Relaxed point defects in Rb2CaSe2 (Ibam)

Each is one defect in a periodic cell, named by the atoms that it adds and removes. Nearby atoms may have rearranged, and its site needn't be the most stable one. Unless it was free, the lattice is the bulk crystal's, which may come from another functional.

One Se vacancy (Ca10Rb20Se19, charge +2), relaxed in r2SCAN+rVV10:
49
Lattice="3.8926 -6.7735 10.7228 3.8926 6.7735 10.7228 -11.6779 -6.7735 3.5743" pbc="T T T"
Ca -0.203 -0.165 1.94
Rb -6.293 -4.701 3.553
Rb -2.855 -2.022 3.809
Ca 0.117 0.038 5.379
Se -9.916 -8.075 7.016
Se -5.458 -5.3 7.12
Se -1.545 -1.435 7.094
Rb -1.23 -4.796 7.165
Rb -4.945 -1.981 7.215
Se 1.726 1.441 7.202
Rb -8.705 -4.723 7.545
Ca 0.044 -0.019 8.935
Ca -3.973 -6.799 8.971
Rb -8.897 -8.791 10.715
Se -2.393 -5.293 10.735
Rb 0.879 -4.78 10.71
Rb -2.719 -1.963 10.709
Se 1.64 -1.525 10.715
Se -1.535 1.443 10.731
Se 2.232 5.383 10.723
Se -5.56 -8.258 10.813
Se -6.062 -1.273 10.808
Rb 2.677 2.012 10.756
Rb -6.557 -4.706 10.882
Ca -3.904 -6.785 12.542
Ca 0.023 -0.075 12.503
Rb -6.73 -8.598 14.291
Se -2.254 -8.19 14.313
Se -5.593 -5.375 14.336
Se 2.304 -5.297 14.317
Rb -1.118 -4.767 14.31
Rb -4.94 -2.157 14.295
Rb 2.76 -1.96 14.251
Se -1.659 -1.44 14.294
Se 1.586 1.439 14.293
Rb 4.964 2.051 14.288
Ca -3.896 -6.784 16.091
Ca 0.015 -0.06 16.099
Rb 1.157 -4.822 17.745
Rb 4.817 -2.063 17.671
Se -2.237 -5.345 17.831
Rb -2.696 -2.01 17.841
Se 6.076 1.428 17.821
Se -5.534 -8.231 17.867
Se 1.541 -1.511 17.94
Ca -3.884 -6.746 19.612
Rb -0.912 -4.708 21
Rb 2.731 -1.99 21.429
Ca -4.146 -6.939 23.042

One Se vacancy (Ca10Rb20Se19, charge +1, atomic moments summing to 0.2 μB), relaxed in r2SCAN+rVV10:
49
Lattice="3.8926 -6.7735 10.7228 3.8926 6.7735 10.7228 -11.6779 -6.7735 3.5743" pbc="T T T"
Ca -0.045 0.039 1.781
Rb -6.532 -4.753 3.58
Rb -2.786 -2.01 3.627
Ca 0.054 0.001 5.341
Se -9.986 -8.121 7.029
Se -5.475 -5.314 7.127
Se -1.582 -1.444 7.111
Rb -1.199 -4.791 7.152
Rb -4.961 -1.986 7.174
Se 1.682 1.426 7.153
Rb -8.767 -4.753 7.455
Ca 0.027 -0.01 8.923
Ca -3.941 -6.788 8.96
Rb -8.914 -8.795 10.716
Se -2.352 -5.308 10.745
Rb 0.96 -4.767 10.695
Rb -2.755 -1.971 10.726
Se 1.641 -1.473 10.717
Se -1.566 1.452 10.721
Se 2.273 5.375 10.722
Se -5.561 -8.233 10.768
Se -6.107 -1.328 10.804
Rb 2.72 2.013 10.754
Rb -6.609 -4.722 10.857
Ca -3.906 -6.8 12.536
Ca 0.012 -0.037 12.507
Rb -6.702 -8.769 14.289
Se -2.25 -8.214 14.312
Se -5.581 -5.402 14.33
Se 2.274 -5.323 14.295
Rb -1.123 -4.775 14.293
Rb -5.003 -2.117 14.301
Rb 2.786 -1.988 14.269
Se -1.664 -1.436 14.292
Se 1.615 1.424 14.303
Rb 4.989 2.033 14.297
Ca -3.894 -6.797 16.101
Ca 0.013 -0.049 16.091
Rb 1.148 -4.808 17.765
Rb -2.744 -2.001 17.849
Rb 4.929 -2.024 17.833
Se -5.523 -8.24 17.885
Se -2.259 -5.344 17.865
Se 1.582 -1.486 17.922
Se 6.095 1.422 17.862
Ca -3.9 -6.773 19.662
Rb -0.98 -4.733 21.115
Rb 2.772 -1.982 21.44
Ca -3.961 -6.742 23.209

One Ca vacancy (Ca9Rb20Se20, charge -2), relaxed in r2SCAN+rVV10:
49
Lattice="3.8926 -6.7735 10.7228 3.8926 6.7735 10.7228 -11.6779 -6.7735 3.5743" pbc="T T T"
Rb -2.328 -1.802 3.174
Rb -6.682 -4.663 3.48
Ca 0.014 -0.033 5.313
Rb -9.382 -4.976 6.672
Rb -4.894 -2.024 6.919
Se -1.596 -1.509 7.145
Se -5.639 -5.315 7.16
Se 1.554 1.368 7.249
Se -9.942 -8.36 7.371
Rb -0.93 -4.775 7.416
Ca -3.891 -6.657 8.938
Ca -0.042 -0.125 8.983
Rb -6.851 -4.774 10.462
Se 2.161 5.185 10.505
Rb 2.788 1.935 10.634
Rb -8.9 -8.836 10.725
Se -5.486 -8.13 10.723
Se -2.141 -5.317 10.718
Se -6.182 -1.51 10.732
Se -1.683 1.379 10.726
Se 1.588 -1.525 10.819
Rb -2.884 -2.027 10.961
Rb 1.605 -4.976 11.203
Ca -3.85 -6.66 12.498
Ca -0.035 -0.003 12.546
Se -6.118 -11.935 14.033
Rb -6.689 -8.682 14.216
Se -2.146 -8.103 14.226
Se -5.472 -5.26 14.325
Se 1.584 1.515 14.272
Rb -1.1 -4.662 14.396
Rb 2.799 -1.908 14.384
Se -1.741 -1.328 14.373
Rb 5.004 1.937 14.393
Se 2.229 -5.159 14.566
Rb -5.454 -1.805 14.704
Ca -3.853 -6.779 16.052
Ca -0.039 0.118 16.101
Se -5.478 -8.297 17.78
Se 6.237 1.368 17.774
Se -2.207 -5.394 17.871
Rb 1.201 -4.771 17.91
Rb 5.013 -2.062 17.873
Rb -2.727 -2.023 17.913
Se 1.598 -1.355 17.875
Ca -3.843 -6.899 19.616
Rb -1.197 -4.772 21.412
Rb 2.734 -2.024 21.407
Ca -3.903 -6.809 23.284

One interstitial Rb atom (Ca10Rb21Se20, charge +1), relaxed in r2SCAN+rVV10:
51
Lattice="3.8926 -6.7735 10.7228 3.8926 6.7735 10.7228 -11.6779 -6.7735 3.5743" pbc="T T T"
Ca -0.047 0.015 1.808
Rb -6.799 -4.751 3.534
Rb -2.708 -2.305 4.078
Ca 0.02 -0.019 5.407
Se -10.066 -8.189 7.137
Se -5.5 -5.291 7.12
Rb -1.092 -4.918 7.093
Rb -8.876 -4.77 7.134
Se -1.52 -1.562 7.227
Se 1.61 1.48 7.167
Rb -4.982 -1.99 7.316
Ca -3.911 -6.786 8.882
Ca 0.04 -0.004 8.968
Rb 1.257 -4.46 10.268
Se -2.193 -5.374 10.602
Rb -8.859 -8.718 10.665
Se -5.496 -8.187 10.729
Rb -6.692 -4.77 10.734
Se -6.161 -1.452 10.734
Se -1.746 1.308 10.704
Se 2.248 5.319 10.672
Rb -2.805 -2.055 10.793
Se 1.759 -1.293 10.762
Rb 2.913 2.024 10.762
Ca -3.838 -6.754 12.484
Rb 0.003 -6.792 12.508
Ca 0.002 0.046 12.507
Rb 2.814 -2.056 14.221
Se -6.291 -12.041 14.3
Rb -6.589 -8.701 14.288
Se -2.246 -8.228 14.343
Se -5.381 -5.265 14.288
Rb -5.079 -1.925 14.302
Se -1.75 -1.293 14.256
Se 1.754 1.31 14.306
Rb 5.1 2.016 14.286
Se 2.2 -5.375 14.411
Rb -1.244 -4.457 14.751
Ca -0.03 0.003 16.046
Ca -3.866 -6.779 16.107
Rb 4.99 -1.986 17.701
Se 1.524 -1.56 17.789
Se 6.185 1.472 17.816
Se -5.51 -8.224 17.855
Se -2.284 -5.301 17.924
Rb 1.102 -4.92 17.925
Rb -2.811 -1.944 17.914
Ca -3.89 -6.802 19.657
Rb 2.707 -2.304 20.941
Rb -1.202 -4.758 21.455
Ca -3.913 -6.783 23.205

One interstitial Ca atom (Ca11Rb20Se20, charge +2), relaxed in r2SCAN+rVV10:
51
Lattice="3.8926 -6.7735 10.7228 3.8926 6.7735 10.7228 -11.6779 -6.7735 3.5743" pbc="T T T"
Ca -0.095 0.054 1.806
Rb -6.844 -4.658 3.436
Rb -2.556 -2.413 4.054
Ca -0.113 0.021 5.361
Rb -1.023 -4.935 7.042
Se -10.14 -8.155 7.132
Rb -8.765 -4.84 7.135
Se 1.491 1.534 7.072
Se -5.378 -5.239 7.216
Se -1.489 -1.583 7.227
Rb -4.884 -1.958 7.398
Ca -3.776 -6.752 8.929
Ca 0.01 0.044 8.953
Rb 1.387 -4.343 10.217
Rb -8.899 -8.7 10.623
Se -5.424 -8.155 10.733
Rb -6.797 -4.842 10.733
Se 1.79 -1.178 10.723
Se -1.847 1.219 10.719
Se -1.87 -5.509 10.76
Se -6.232 -1.538 10.841
Rb -2.815 -2.132 10.859
Rb 2.96 2.116 10.858
Ca 0.004 -6.769 12.507
Ca -3.795 -6.718 12.485
Ca 0.003 0.066 12.507
Se -1.921 -8.079 14.163
Rb 2.823 -2.132 14.157
Se -6.392 -12.034 14.262
Rb -6.615 -8.649 14.259
Se 1.876 -5.508 14.254
Se -5.279 -5.258 14.329
Rb -5.054 -1.876 14.331
Se -1.782 -1.179 14.292
Se 1.855 1.218 14.294
Rb -1.375 -4.341 14.798
Ca -3.736 -6.855 16.07
Ca -0.001 0.044 16.061
Rb 4.889 -1.955 17.62
Se -5.439 -8.312 17.748
Rb -6.441 -4.785 17.843
Se 1.495 -1.584 17.789
Se 6.219 1.434 17.776
Se -2.321 -5.338 17.962
Rb 1.029 -4.937 17.976
Rb -2.771 -1.923 17.965
Ca -3.891 -6.926 19.656
Rb 2.56 -2.413 20.962
Rb -1.337 -4.784 21.469
Se 5.818 -1.307 21.573
Ca -4.044 -6.856 23.242

Se in place of one Rb atom (Ca10Rb19Se21, charge +1), relaxed in r2SCAN+rVV10:
50
Lattice="3.8926 -6.7735 10.7228 3.8926 6.7735 10.7228 -11.6779 -6.7735 3.5743" pbc="T T T"
Ca -0.102 0.317 1.778
Rb -2.751 -2.038 3.474
Rb -6.896 -4.841 3.733
Ca 0.114 -0.129 5.308
Se -10.075 -8.156 6.792
Rb -1.069 -4.734 6.878
Se -5.398 -5.291 7.041
Rb -4.923 -1.966 6.975
Se 1.833 1.31 7.074
Se -1.565 -1.435 7.177
Rb -8.764 -4.9 7.285
Ca 0.151 -0.011 8.83
Ca -3.75 -6.631 8.885
Se -5.343 -8.363 10.321
Rb -6.501 -4.626 10.58
Rb 0.771 -4.785 10.681
Rb -2.779 -1.907 10.688
Se -1.32 1.456 10.681
Se 2.255 5.592 10.686
Se 1.801 -1.499 10.767
Rb 2.531 2.222 10.757
Rb -8.51 -8.788 11.078
Se -2.644 -5.244 11.084
Se -6.034 -1.185 11.069
Ca -4.174 -7.178 12.526
Ca 0.052 -0.021 12.597
Se -2.27 -8.344 14.244
Rb 3.152 -2.071 14.165
Rb -1.199 -4.877 14.318
Rb -5.063 -2.438 14.279
Se -1.7 -1.427 14.271
Se 1.766 1.363 14.269
Rb 5.167 1.96 14.344
Se -6.686 -11.166 14.373
Se -7.411 -8.555 14.386
Se -6.136 -6.135 14.389
Se 2.192 -5.363 14.47
Ca -4.059 -7.215 16.12
Ca 0.096 -0.097 16.058
Se -2.412 -5.389 17.609
Rb 1.105 -4.689 17.746
Se 6.142 1.549 17.765
Rb -2.79 -1.999 17.852
Rb 5.15 -2.032 17.944
Se 1.815 -1.346 17.9
Se -5.236 -8.442 18.296
Ca -3.698 -6.686 19.757
Rb -0.788 -4.773 21.339
Rb 2.733 -1.926 21.422
Ca -3.935 -6.379 23.272

Se in place of one Rb atom (Ca10Rb19Se21, charge -1), relaxed in r2SCAN+rVV10:
50
Lattice="3.8926 -6.7735 10.7228 3.8926 6.7735 10.7228 -11.6779 -6.7735 3.5743" pbc="T T T"
Ca -0.096 0.345 1.727
Rb -2.666 -1.951 3.511
Se -9.58 -5.512 3.576
Rb -6.333 -4.606 3.641
Ca 0.055 -0.002 5.359
Se -10.212 -8.143 6.944
Se -5.371 -5.274 7.009
Rb -1.172 -4.647 6.975
Rb -5.07 -1.915 7.116
Se -1.736 -1.33 7.102
Rb -8.745 -4.883 7.184
Se 1.763 1.34 7.175
Ca -3.849 -6.653 8.902
Ca -0.06 0.034 8.888
Se -5.475 -8.231 10.478
Rb 0.72 -4.87 10.656
Rb -2.806 -1.875 10.741
Se 1.293 -1.583 10.707
Se -1.55 1.554 10.728
Rb 2.663 2.024 10.723
Se 2.258 5.478 10.707
Rb -6.557 -4.648 10.764
Se -2.599 -5.203 10.92
Se -6.161 -1.259 10.866
Rb -8.6 -8.833 11.414
Ca -0.082 -0.029 12.537
Ca -4.13 -6.944 12.568
Rb 3.265 -2.037 13.486
Se -7.583 -10.793 14.244
Se -2.156 -8.093 14.244
Se 1.666 1.385 14.235
Rb -1.213 -4.692 14.292
Rb -5.154 -2.134 14.307
Rb 5.076 2.024 14.287
Se -5.686 -5.435 14.365
Se -1.785 -1.345 14.351
Se 2.233 -5.219 14.45
Ca -3.972 -6.886 16.056
Ca 0.128 -0.151 16.056
Rb 5.086 -2.033 17.744
Se 6.051 1.504 17.738
Se -2.328 -5.26 17.75
Rb 1.072 -4.642 17.777
Rb -2.926 -1.921 17.947
Se 1.78 -1.335 17.985
Se -5.23 -8.362 18.06
Ca -3.799 -6.647 19.695
Rb 2.741 -1.881 21.424
Rb -0.993 -4.708 21.51
Ca -3.975 -6.464 23.263

Se in place of one Rb atom (Ca10Rb19Se21, charge -3), relaxed in r2SCAN+rVV10:
50
Lattice="3.8926 -6.7735 10.7228 3.8926 6.7735 10.7228 -11.6779 -6.7735 3.5743" pbc="T T T"
Ca -0.181 -0.286 1.884
Rb -2.774 -2.19 3.631
Rb -6.967 -4.556 3.708
Ca -0.024 0.009 5.446
Se -5.291 -5.131 6.851
Rb -5.197 -1.791 7.008
Rb -8.812 -4.973 7.137
Rb -1.026 -4.6 7.169
Se -1.848 -1.282 7.156
Se -10.12 -8.275 7.276
Se 1.703 1.337 7.263
Ca -3.829 -6.566 8.787
Ca -0.246 0.179 8.957
Se -5.648 -8.039 10.142
Rb -6.561 -4.566 10.685
Rb -2.715 -2.025 10.744
Se 0.973 -1.609 10.692
Rb 3.268 1.316 10.684
Se 2.213 5.01 10.708
Se -2.38 -5.364 10.8
Se -6.007 -1.225 10.791
Se -1.914 1.541 10.793
Rb 1.009 -4.98 10.871
Rb -8.556 -8.777 11.613
Ca -4.314 -7.079 12.52
Ca -0.13 0.161 12.526
Rb 3.484 -2.423 13.023
Se -6.154 -8.577 14.059
Se 1.941 1.269 14.121
Se -2.097 -8.141 14.171
Se -5.094 -4.898 14.214
Rb -4.915 -1.738 14.22
Se 2.164 -5.433 14.334
Rb -1.503 -4.74 14.25
Se -1.663 -1.263 14.374
Se -6.414 -12.291 14.526
Ca -4.338 -7.225 15.797
Ca 0.269 -0.045 15.976
Se -2.601 -5.324 17.591
Rb -2.843 -1.949 17.737
Rb -6.345 -4.802 17.785
Rb 4.979 -2.083 17.767
Rb 0.735 -4.663 17.889
Se 1.73 -1.391 17.938
Se 6.186 1.466 17.997
Se -5.261 -8.442 18.248
Ca -3.782 -6.629 19.719
Rb 2.696 -1.939 21.453
Rb -1.4 -4.344 22.131
Ca -3.984 -6.921 23.324

Se in place of one Rb atom (Ca10Rb19Se21, charge -2, atomic moments summing to 0.6 μB), relaxed in r2SCAN+rVV10:
50
Lattice="3.8926 -6.7735 10.7228 3.8926 6.7735 10.7228 -11.6779 -6.7735 3.5743" pbc="T T T"
Ca -0.14 -0.014 1.791
Rb -2.786 -2.107 3.555
Rb -6.822 -4.744 3.71
Ca 0.011 -0.063 5.378
Se -5.383 -5.29 6.963
Rb -1.048 -4.656 7.042
Se -10.149 -8.255 7.056
Rb -5.168 -1.94 7.071
Se -1.837 -1.347 7.075
Rb -8.812 -4.97 7.214
Se 1.722 1.265 7.216
Ca -3.824 -6.683 8.841
Ca -0.201 0.039 8.902
Se -5.478 -8.296 10.296
Se 0.993 -1.696 10.698
Rb 2.936 1.783 10.716
Se 2.22 5.217 10.697
Rb 0.896 -4.998 10.779
Rb -6.531 -4.705 10.781
Rb -2.726 -2.067 10.768
Se -6.061 -1.328 10.831
Se -1.752 1.487 10.756
Se -2.461 -5.4 10.875
Rb -8.442 -8.837 11.734
Ca -4.231 -7.097 12.542
Ca -0.122 0.034 12.537
Rb 3.386 -2.245 13.17
Se -2.215 -8.264 14.224
Se -5.139 -4.911 14.243
Se 1.814 1.307 14.17
Se -6.488 -7.574 14.272
Se 2.182 -5.364 14.349
Rb -1.428 -4.794 14.253
Rb -5.021 -1.677 14.327
Se -6.391 -11.97 14.37
Se -1.705 -1.366 14.385
Ca -4.197 -7.111 15.951
Ca 0.2 -0.106 16.016
Se -2.479 -5.377 17.642
Rb 0.89 -4.673 17.712
Rb -6.457 -4.841 17.79
Rb 5.042 -2.117 17.773
Rb -2.87 -2.018 17.868
Se 1.788 -1.382 17.93
Se 6.175 1.493 17.88
Se -5.248 -8.468 18.21
Ca -3.779 -6.694 19.71
Rb 2.687 -1.987 21.426
Rb -1.161 -4.71 21.72
Ca -3.97 -6.768 23.269

Se in place of one Ca atom (Ca9Rb20Se21, charge +2), relaxed in r2SCAN+rVV10:
50
Lattice="3.8926 -6.7735 10.7228 3.8926 6.7735 10.7228 -11.6779 -6.7735 3.5743" pbc="T T T"
Se -0.007 0.009 1.786
Rb -6.628 -4.777 3.594
Rb -2.809 -2.054 3.655
Ca 0.006 -0.001 5.317
Se -10.195 -8.15 6.867
Se -5.527 -5.351 7.128
Se -1.633 -1.408 7.051
Se 1.659 1.397 7.06
Rb -1.161 -4.775 7.156
Rb -8.862 -4.74 7.194
Rb -5.013 -2.015 7.17
Ca -3.897 -6.785 8.93
Ca 0.007 -0.008 8.889
Se -5.51 -8.242 10.737
Se -2.266 -5.346 10.729
Rb -6.635 -4.773 10.702
Rb 1.068 -4.73 10.668
Rb -2.788 -2.01 10.71
Se 1.654 -1.428 10.693
Se -1.62 1.436 10.676
Rb 2.807 1.939 10.734
Se -6.169 -1.408 10.823
Rb -8.837 -8.806 10.922
Se 2.398 5.405 11.011
Ca -3.906 -6.772 12.522
Ca -0.022 -0.014 12.476
Se 2.38 -5.401 14.049
Rb -4.991 -2.044 14.223
Rb 2.759 -1.947 14.216
Se 1.633 1.422 14.248
Se -2.268 -8.222 14.305
Se -5.521 -5.343 14.344
Rb -1.173 -4.773 14.275
Se -1.637 -1.448 14.282
Rb 4.983 1.934 14.29
Rb -6.649 -8.714 14.363
Se -6.292 -12.167 14.538
Ca -3.875 -6.788 16.115
Ca 0.01 -0.007 16.063
Rb 4.932 -2.038 17.664
Rb -2.731 -2.004 17.824
Se -5.546 -8.21 17.896
Se -2.282 -5.335 17.917
Se 1.609 -1.474 17.853
Se 6.116 1.398 17.95
Rb 1.07 -4.776 18.017
Ca -3.906 -6.784 19.7
Rb -1.083 -4.774 21.304
Rb 2.717 -2.005 21.492
Ca -3.917 -6.77 23.275

Se in place of one Ca atom (Ca9Rb20Se21, charge -2), relaxed in r2SCAN+rVV10:
50
Lattice="3.8926 -6.7735 10.7228 3.8926 6.7735 10.7228 -11.6779 -6.7735 3.5743" pbc="T T T"
Rb -6.599 -4.685 3.547
Rb -2.729 -1.781 3.525
Ca 0.064 -0.043 5.211
Rb -9.382 -4.887 6.636
Se -1.55 -1.565 7.029
Se -5.629 -5.276 7.135
Rb -4.909 -1.988 7.148
Se 1.529 1.368 7.219
Se -9.743 -8.246 7.29
Rb -0.766 -4.8 7.583
Ca -3.867 -6.552 8.944
Ca -0.05 -0.166 8.925
Rb -6.889 -4.819 10.423
Rb 2.772 2.091 10.605
Rb -8.856 -8.81 10.678
Se -5.422 -8.107 10.706
Se -1.753 1.282 10.677
Se -2.141 -5.282 10.781
Se -6.225 -1.566 10.783
Se 1.624 -1.498 10.77
Rb -2.901 -2.034 11.03
Rb 1.808 -4.963 11.281
Se 3.451 5.238 11.836
Ca -3.878 -6.599 12.533
Ca -0.011 0.015 12.488
Se -5.994 -11.883 14.004
Rb -6.656 -8.649 14.183
Se 1.535 1.584 14.21
Rb 4.911 2.141 14.187
Se -2.265 -8.117 14.285
Rb 2.737 -1.835 14.316
Se -5.478 -5.219 14.355
Rb -1.08 -4.701 14.393
Se -1.562 -1.37 14.382
Se 2.231 -5.078 14.638
Rb -4.961 -1.787 14.653
Ca -3.888 -6.735 16.12
Ca 0.031 0.18 16.108
Rb 4.975 -2.073 17.634
Se -5.542 -8.195 17.855
Se -2.182 -5.402 17.921
Rb 1.236 -4.746 17.922
Rb -2.567 -2.022 17.943
Se 1.614 -1.3 17.915
Se 6.372 1.401 17.973
Ca -3.87 -6.837 19.705
Se 5.495 -1.513 20.955
Rb -1.272 -4.782 21.434
Rb 2.31 -2.132 21.476
Ca -3.84 -6.93 23.5

Se in place of one Ca atom (Ca9Rb20Se21, charge -1, atomic moments summing to 0.6 μB), relaxed in r2SCAN+rVV10:
50
Lattice="3.8926 -6.7735 10.7228 3.8926 6.7735 10.7228 -11.6779 -6.7735 3.5743" pbc="T T T"
Rb -2.866 -1.801 3.411
Rb -6.596 -4.725 3.537
Ca -0.058 -0.055 5.033
Rb -9.215 -4.82 6.797
Se 1.565 1.347 6.938
Se -1.557 -1.529 6.972
Se -9.796 -8.277 7.059
Se -5.619 -5.283 7.12
Rb -4.934 -1.977 7.066
Rb -0.884 -4.786 7.488
Ca -0.012 -0.044 8.785
Ca -3.907 -6.607 8.942
Rb -6.824 -4.778 10.496
Se 1.628 -1.43 10.635
Se -1.678 1.371 10.599
Se 1.869 5.231 10.631
Rb -8.9 -8.833 10.709
Se -5.489 -8.136 10.708
Rb -2.779 -2.001 10.749
Rb 2.831 2.02 10.692
Se -2.19 -5.309 10.779
Se -6.157 -1.52 10.888
Rb 1.525 -4.859 11.165
Se 3.867 5.521 12.326
Ca 0.018 0.04 12.419
Ca -3.927 -6.657 12.543
Se -6.024 -11.948 14.178
Se 1.589 1.576 14.176
Rb -6.664 -8.689 14.268
Se -2.351 -8.167 14.319
Se -1.517 -1.359 14.306
Rb 4.962 2.017 14.318
Se -5.493 -5.253 14.396
Rb -1.236 -4.707 14.359
Rb -4.854 -1.887 14.375
Rb 2.708 -1.903 14.361
Se 2.046 -5.123 14.533
Ca 0.045 0.186 16.067
Ca -3.924 -6.764 16.178
Rb 1.136 -4.751 17.849
Rb 4.968 -2.069 17.844
Rb -2.552 -2.019 17.871
Se 1.589 -1.318 17.892
Se -5.567 -8.19 17.964
Se -2.266 -5.384 17.992
Se 6.294 1.35 18.094
Ca -3.873 -6.854 19.805
Rb 2.454 -2.056 21.423
Rb -1.205 -4.781 21.511
Ca -3.829 -6.912 23.56

Rb in place of one Se atom (Ca10Rb21Se19, charge +1), relaxed in r2SCAN+rVV10:
50
Lattice="3.8926 -6.7735 10.7228 3.8926 6.7735 10.7228 -11.6779 -6.7735 3.5743" pbc="T T T"
Ca 0.068 0.137 1.738
Rb -2.582 -1.983 3.585
Rb -5.713 -4.391 3.93
Ca 0.006 0.113 5.371
Se -1.678 -1.341 7.12
Se -10.137 -8.191 7.166
Se -5.296 -5.223 7.173
Rb -1.338 -4.735 7.192
Rb 2.566 -2.066 7.153
Se 1.647 1.454 7.212
Rb -5.066 -1.838 7.253
Rb -8.686 -4.829 7.406
Ca -0.097 0.107 8.959
Ca -3.965 -6.757 9.066
Rb -2.692 -2.079 10.552
Rb 0.985 -4.87 10.707
Se 1.428 -1.538 10.687
Se -5.747 -8.118 10.759
Se -6.004 -1.171 10.781
Rb 2.592 1.911 10.817
Se 2.335 5.274 10.828
Se -2.365 -5.348 10.863
Rb -6.683 -4.606 10.95
Se -1.613 1.47 10.925
Ca -3.99 -6.871 12.583
Ca -0.054 -0.155 12.599
Rb -4.223 0.638 12.989
Rb -6.889 -9.045 14.03
Rb 2.994 -2.001 13.981
Se 2.26 -5.273 14.245
Rb -1.168 -4.676 14.181
Se -2.102 -8.003 14.336
Se -5.808 -5.672 14.364
Se -1.852 -1.361 14.418
Se 1.589 1.292 14.394
Rb 4.955 1.936 14.41
Rb -5.131 -2.492 14.734
Ca -3.994 -6.895 16.109
Ca 0.042 -0.238 16.205
Rb 0.919 -4.865 17.408
Se -2.514 -5.158 17.749
Rb 4.807 -2.035 17.767
Se 5.93 1.355 17.905
Rb -2.883 -1.808 17.959
Se -5.389 -8.323 18.061
Se 1.447 -1.669 18.144
Ca -3.902 -6.639 19.728
Rb -0.81 -4.345 20.584
Rb 2.848 -1.953 21.496
Ca -4.043 -6.801 23.229

Rb in place of one Se atom (Ca10Rb21Se19, charge +2, atomic moments summing to 0.2 μB), loosely relaxed in r2SCAN+rVV10:
50
Lattice="3.8926 -6.7735 10.7228 3.8926 6.7735 10.7228 -11.6779 -6.7735 3.5743" pbc="T T T"
Ca 0.014 0.076 1.775
Rb -2.61 -2.001 3.618
Rb -5.656 -4.397 3.929
Ca 0.019 0.128 5.372
Se -10.098 -8.151 7.137
Rb 2.556 -2.051 7.131
Se -1.665 -1.341 7.1
Se -5.307 -5.228 7.181
Rb -1.351 -4.742 7.193
Rb -5.058 -1.843 7.245
Se 1.656 1.459 7.225
Rb -8.65 -4.819 7.535
Ca -0.097 0.102 8.957
Ca -3.983 -6.771 9.074
Rb -2.686 -2.094 10.525
Rb 0.938 -4.872 10.698
Se 1.428 -1.554 10.685
Se -5.744 -8.15 10.798
Se -5.991 -1.147 10.81
Rb 2.583 1.91 10.822
Se 2.341 5.268 10.83
Se -2.372 -5.351 10.852
Se -1.606 1.461 10.936
Rb -6.663 -4.61 10.978
Ca -3.975 -6.862 12.586
Ca -0.044 -0.165 12.606
Rb -4.186 0.658 12.96
Rb -6.926 -8.908 14.041
Rb 2.97 -1.965 14.034
Se 2.287 -5.248 14.215
Rb -1.172 -4.678 14.173
Se -2.114 -8.023 14.337
Se -5.806 -5.664 14.367
Se -1.875 -1.347 14.412
Se 1.59 1.292 14.406
Rb 4.95 1.951 14.404
Rb -5.111 -2.514 14.719
Ca -3.986 -6.89 16.108
Ca 0.027 -0.24 16.21
Rb 0.915 -4.88 17.367
Se -2.509 -5.162 17.743
Rb 4.761 -2.042 17.736
Se 5.945 1.36 17.919
Se -5.396 -8.332 18.043
Rb -2.858 -1.824 17.968
Se 1.412 -1.693 18.147
Ca -3.897 -6.642 19.712
Rb -0.749 -4.319 20.507
Rb 2.847 -1.958 21.49
Ca -4.091 -6.865 23.187

Rb in place of one Ca atom (Ca9Rb21Se20, charge -1), relaxed in r2SCAN+rVV10:
50
Lattice="3.8926 -6.7735 10.7228 3.8926 6.7735 10.7228 -11.6779 -6.7735 3.5743" pbc="T T T"
Rb 0.005 0.022 1.784
Rb -6.59 -4.715 3.511
Rb -2.77 -1.905 3.502
Ca 0.01 -0.033 5.403
Se -5.537 -5.289 7.146
Rb -8.909 -4.863 7.111
Rb -1.076 -4.774 7.144
Rb -4.987 -1.975 7.128
Se -1.628 -1.475 7.216
Se 1.644 1.4 7.208
Se -9.834 -8.31 7.46
Ca -3.891 -6.695 8.933
Ca 0.03 -0.057 8.97
Se 2.056 5.239 10.405
Se -5.467 -8.182 10.714
Se -2.243 -5.289 10.719
Rb -6.701 -4.774 10.726
Rb -2.793 -1.976 10.744
Se -6.148 -1.476 10.65
Se -1.605 1.407 10.733
Rb 2.757 2.002 10.688
Rb -8.839 -8.822 10.774
Rb 1.13 -4.864 10.758
Se 1.649 -1.496 10.782
Ca -3.873 -6.719 12.503
Ca 0.03 -0.002 12.528
Se -5.963 -12.018 13.938
Rb -6.641 -8.776 14.25
Se -2.246 -8.164 14.277
Se -5.514 -5.281 14.287
Rb 2.751 -1.998 14.342
Se -1.64 -1.391 14.313
Se 1.627 1.492 14.303
Rb 5.028 2.002 14.327
Rb -1.186 -4.715 14.357
Rb -5.01 -1.906 14.373
Se 2.08 -5.244 14.652
Ca -3.916 -6.776 16.062
Ca -0.012 0.054 16.087
Se -5.535 -8.267 17.81
Rb 4.954 -2.049 17.816
Se 6.15 1.401 17.806
Se -2.279 -5.366 17.854
Rb 1.111 -4.78 17.944
Rb -2.661 -2.024 17.932
Se 1.582 -1.408 17.876
Ca -3.912 -6.829 19.62
Rb -1.104 -4.781 21.37
Rb 2.667 -2.024 21.38
Ca -3.892 -6.806 23.186
